Relaxed structures from a DFT study of SiH3 adsorbed on Co/Si-terminated CoSi(100) precovered with 12.8 Si per nm²

They can include metastable forms and reference structures, such as a clean host or a free molecule. Learned potentials proposed many of the starting structures, and made any amorphous part.

A slab (Co48H3Si64), relaxed in rev-vdW-DF2 with the first 48 atoms held:
115
Lattice="12.4992 0 0 -3.1248 9.3744 0 0 0 25" pbc="T T F"
Co 0 2.219 6
Co 6.25 2.219 6
Co 3.125 5.344 6
Co 9.374 5.344 6
Co 0 8.469 6
Co 6.25 8.469 6
Si 0.983 0 6.055
Si 7.232 0 6.055
Si 4.107 3.125 6.055
Si 10.357 3.125 6.055
Si 0.983 6.25 6.055
Si 7.232 6.25 6.055
Si 4.687 0.58 6.874
Si 10.937 0.58 6.874
Co 2.468 1.562 6.929
Co 8.718 1.562 6.929
Si 1.562 3.704 6.874
Si 7.812 3.704 6.874
Co -0.657 4.687 6.929
Co 5.593 4.687 6.929
Si -1.562 6.829 6.874
Si 4.687 6.829 6.874
Co 2.468 7.812 6.929
Co 8.718 7.812 6.929
Co 4.687 2.468 8.21
Co 10.937 2.468 8.21
Co 1.562 5.593 8.21
Co 7.812 5.593 8.21
Co -1.562 8.718 8.21
Co 4.687 8.718 8.21
Si 0.58 1.562 8.264
Si 6.829 1.562 8.264
Si 3.704 4.687 8.264
Si 9.954 4.687 8.264
Si 0.58 7.812 8.264
Si 6.829 7.812 8.264
Co 5.344 0 9.139
Co 11.594 0 9.139
Si 3.125 0.983 9.084
Si 9.374 0.983 9.084
Co 2.219 3.125 9.139
Co 8.469 3.125 9.139
Si 0 4.107 9.084
Si 6.25 4.107 9.084
Co -0.906 6.25 9.139
Co 5.344 6.25 9.139
Si 3.125 7.232 9.084
Si 9.374 7.232 9.084
Co 0.029 2.215 10.414
Co 6.235 2.218 10.424
Co 3.158 5.345 10.42
Co 9.367 5.357 10.422
Co -0.007 8.481 10.43
Co 6.28 8.458 10.415
Si 0.984 0 10.516
Si 7.238 0 10.461
Si 4.103 3.123 10.522
Si 10.362 3.133 10.454
Si 7.231 6.246 10.505
Si 0.991 6.261 10.459
Si 4.672 0.571 11.311
Si 10.961 0.574 11.281
Co 8.714 1.559 11.299
Si 1.589 3.7 11.285
Si 7.791 3.677 11.298
Co -0.657 4.698 11.288
Si -1.573 6.82 11.307
Si 4.73 6.808 11.302
Co 2.473 7.819 11.304
Co 2.455 1.561 11.421
Co 5.572 4.676 11.42
Co 8.716 7.812 11.402
Co 10.966 2.473 12.539
Co 1.609 5.598 12.545
Co 7.832 5.502 12.628
Co 4.734 8.703 12.557
Co 4.687 2.389 12.689
Co -1.554 8.64 12.679
Si 6.861 1.529 12.776
Si 0.581 1.566 12.804
Si 3.727 4.692 12.832
Si 9.988 4.66 12.764
Si 0.615 7.786 12.788
Si 6.845 7.808 12.774
Si 9.431 0.927 13.4
Si 0.044 4.061 13.384
Si 3.187 7.191 13.396
Co 8.521 3.029 13.517
Co -0.861 6.16 13.517
Co 2.273 9.29 13.522
Co 11.579 0.009 13.595
Si 3.169 0.907 13.647
Co 2.187 3.135 13.594
Si 6.3 4.003 13.634
Si 9.417 7.156 13.619
Co 5.402 6.254 13.737
Si 7.86 5.907 14.931
Si 4.853 2.757 15.07
Si -1.402 9.014 15.05
Si 8.402 1.746 15.545
Si 9.151 3.993 15.536
Si -1.025 4.874 15.523
Si 3.862 6.265 15.54
Si -0.168 7.076 15.549
Si 2.108 8.005 15.519
Si 10.202 0.006 15.582
Si 6.112 0.828 15.558
Si 0.787 3.138 15.573
Si -0.121 0.904 15.668
Si 2.979 4.017 15.654
Si 6.128 7.17 15.916
H 5.981 4.897 18.104
Si 6.378 6.341 18.104
H 7.804 6.452 18.545
H 5.507 7.079 19.07

A slab (Co48H3Si64), relaxed in rev-vdW-DF2 with the first 48 atoms held:
115
Lattice="12.4992 0 0 -3.1248 9.3744 0 0 0 25" pbc="T T F"
Co 0 2.219 6
Co 6.25 2.219 6
Co 3.125 5.344 6
Co 9.374 5.344 6
Co 0 8.469 6
Co 6.25 8.469 6
Si 0.983 0 6.055
Si 7.232 0 6.055
Si 4.107 3.125 6.055
Si 10.357 3.125 6.055
Si 0.983 6.25 6.055
Si 7.232 6.25 6.055
Si 4.687 0.58 6.874
Si 10.937 0.58 6.874
Co 2.468 1.562 6.929
Co 8.718 1.562 6.929
Si 1.562 3.704 6.874
Si 7.812 3.704 6.874
Co -0.657 4.687 6.929
Co 5.593 4.687 6.929
Si -1.562 6.829 6.874
Si 4.687 6.829 6.874
Co 2.468 7.812 6.929
Co 8.718 7.812 6.929
Co 4.687 2.468 8.21
Co 10.937 2.468 8.21
Co 1.562 5.593 8.21
Co 7.812 5.593 8.21
Co -1.562 8.718 8.21
Co 4.687 8.718 8.21
Si 0.58 1.562 8.264
Si 6.829 1.562 8.264
Si 3.704 4.687 8.264
Si 9.954 4.687 8.264
Si 0.58 7.812 8.264
Si 6.829 7.812 8.264
Co 5.344 0 9.139
Co 11.594 0 9.139
Si 3.125 0.983 9.084
Si 9.374 0.983 9.084
Co 2.219 3.125 9.139
Co 8.469 3.125 9.139
Si 0 4.107 9.084
Si 6.25 4.107 9.084
Co -0.906 6.25 9.139
Co 5.344 6.25 9.139
Si 3.125 7.232 9.084
Si 9.374 7.232 9.084
Co 0.028 2.214 10.413
Co 6.237 2.228 10.427
Co 3.15 5.338 10.408
Co 9.377 5.361 10.415
Co -0.015 8.48 10.434
Co 6.284 8.469 10.409
Si 7.239 0.01 10.458
Si 4.104 3.114 10.521
Si 10.36 3.136 10.457
Si 0.985 6.258 10.459
Si 7.236 6.252 10.509
Si -2.151 9.359 10.538
Si 4.677 0.562 11.315
Si 10.96 0.569 11.287
Co 8.712 1.577 11.301
Si 1.589 3.69 11.281
Si 7.796 3.696 11.31
Co -0.663 4.689 11.299
Si -1.575 6.811 11.324
Si 4.718 6.817 11.276
Co 2.469 7.814 11.296
Co 2.458 1.544 11.423
Co 5.585 4.672 11.4
Co 8.706 7.802 11.419
Co 10.97 2.472 12.536
Co 1.605 5.589 12.536
Co 4.729 8.714 12.534
Co 7.825 5.544 12.613
Co 4.699 2.379 12.689
Co -1.581 8.599 12.718
Si 0.584 1.547 12.813
Si 6.869 1.545 12.783
Si 3.719 4.671 12.8
Si 9.972 4.692 12.808
Si 0.618 7.784 12.785
Si 6.849 7.789 12.845
Si 9.427 0.928 13.398
Si 0.063 4.035 13.385
Si 3.198 7.156 13.394
Co 8.523 3.057 13.523
Co -0.808 6.139 13.524
Co 5.344 6.218 13.544
Co 2.301 9.268 13.517
Co 2.211 3.113 13.565
Co 8.454 9.368 13.563
Si 3.189 0.891 13.651
Si 6.338 4.066 13.674
Si 9.393 7.085 13.75
Si 4.932 2.732 15.06
Si -1.308 8.96 15.072
Si 6.19 0.8 15.536
Si 9.234 4.012 15.462
Si -0.928 4.812 15.535
Si -0.054 7.023 15.544
Si 6.322 6.989 15.463
Si 2.219 7.961 15.538
Si -0.078 0.832 15.609
Si 8.465 1.741 15.559
Si 0.865 3.083 15.556
Si 3.056 4.004 15.595
Si 4.035 6.24 15.583
Si 7.089 9.32 15.554
Si 8.5 6.212 15.902
H -2.307 8.017 18.042
Si 9.217 6.883 18.057
H 9.863 5.72 18.745
H 8.024 7.306 18.857

A slab (Co48H3Si64), relaxed in rev-vdW-DF2 with the first 48 atoms held:
115
Lattice="12.4992 0 0 -3.1248 9.3744 0 0 0 25" pbc="T T F"
Co 0 2.219 6
Co 6.25 2.219 6
Co 3.125 5.344 6
Co 9.374 5.344 6
Co 0 8.469 6
Co 6.25 8.469 6
Si 0.983 0 6.055
Si 7.232 0 6.055
Si 4.107 3.125 6.055
Si 10.357 3.125 6.055
Si 0.983 6.25 6.055
Si 7.232 6.25 6.055
Si 4.687 0.58 6.874
Si 10.937 0.58 6.874
Co 2.468 1.562 6.929
Co 8.718 1.562 6.929
Si 1.562 3.704 6.874
Si 7.812 3.704 6.874
Co -0.657 4.687 6.929
Co 5.593 4.687 6.929
Si -1.562 6.829 6.874
Si 4.687 6.829 6.874
Co 2.468 7.812 6.929
Co 8.718 7.812 6.929
Co 4.687 2.468 8.21
Co 10.937 2.468 8.21
Co 1.562 5.593 8.21
Co 7.812 5.593 8.21
Co -1.562 8.718 8.21
Co 4.687 8.718 8.21
Si 0.58 1.562 8.264
Si 6.829 1.562 8.264
Si 3.704 4.687 8.264
Si 9.954 4.687 8.264
Si 0.58 7.812 8.264
Si 6.829 7.812 8.264
Co 5.344 0 9.139
Co 11.594 0 9.139
Si 3.125 0.983 9.084
Si 9.374 0.983 9.084
Co 2.219 3.125 9.139
Co 8.469 3.125 9.139
Si 0 4.107 9.084
Si 6.25 4.107 9.084
Co -0.906 6.25 9.139
Co 5.344 6.25 9.139
Si 3.125 7.232 9.084
Si 9.374 7.232 9.084
Co 0.032 2.21 10.414
Co 6.235 2.227 10.429
Co 3.156 5.337 10.414
Co 9.362 5.354 10.434
Co -0.019 8.474 10.438
Co 6.283 8.458 10.413
Si 7.24 0.006 10.451
Si 4.107 3.121 10.518
Si 10.364 3.135 10.45
Si 7.23 6.243 10.522
Si 0.991 6.258 10.452
Si -2.147 9.365 10.524
Si 4.676 0.57 11.308
Si 10.962 0.57 11.277
Co 8.714 1.567 11.289
Si 1.591 3.704 11.27
Si 7.796 3.69 11.307
Co -0.663 4.707 11.295
Si -1.583 6.816 11.316
Si 4.715 6.819 11.279
Co 2.466 7.822 11.299
Co 2.458 1.559 11.419
Co 5.584 4.678 11.424
Co 8.71 7.804 11.43
Co 10.969 2.472 12.533
Co 1.594 5.601 12.543
Co 4.723 8.716 12.535
Co 4.685 2.379 12.696
Co 7.813 5.5 12.698
Si 0.605 7.785 12.731
Co -1.572 8.614 12.717
Si 0.578 1.544 12.791
Si 6.855 1.527 12.767
Si 9.974 4.649 12.762
Si 3.707 4.686 12.802
Si 6.832 7.802 12.806
Si 9.431 0.915 13.375
Si 0.064 4.023 13.353
Si 3.19 7.171 13.389
Co 8.525 3.009 13.514
Co 2.283 9.266 13.541
Co 11.57 0.001 13.59
Si 3.172 0.935 13.634
Co 2.187 3.144 13.571
Si 6.302 4.019 13.65
Co -0.84 6.11 13.581
Co 5.33 6.247 13.586
Si 9.412 7.151 13.672
Si 4.908 2.755 15.075
Si 8.036 5.854 15.081
Si -1.302 9.105 15.094
Si 0.073 7.229 15.286
Si 6.17 0.834 15.527
Si 8.437 1.691 15.531
Si 0.819 3.079 15.529
Si 9.255 3.894 15.515
Si -0.989 4.831 15.549
Si 3.01 3.975 15.635
Si 3.994 6.19 15.557
Si 2.312 7.984 15.611
Si 7.084 9.326 15.554
Si -0.117 0.853 15.663
Si 6.165 7.089 15.657
Si -0.741 5.481 17.836
H 0.598 6.042 18.193
H -1.806 6.455 18.233
H -0.939 4.209 18.602
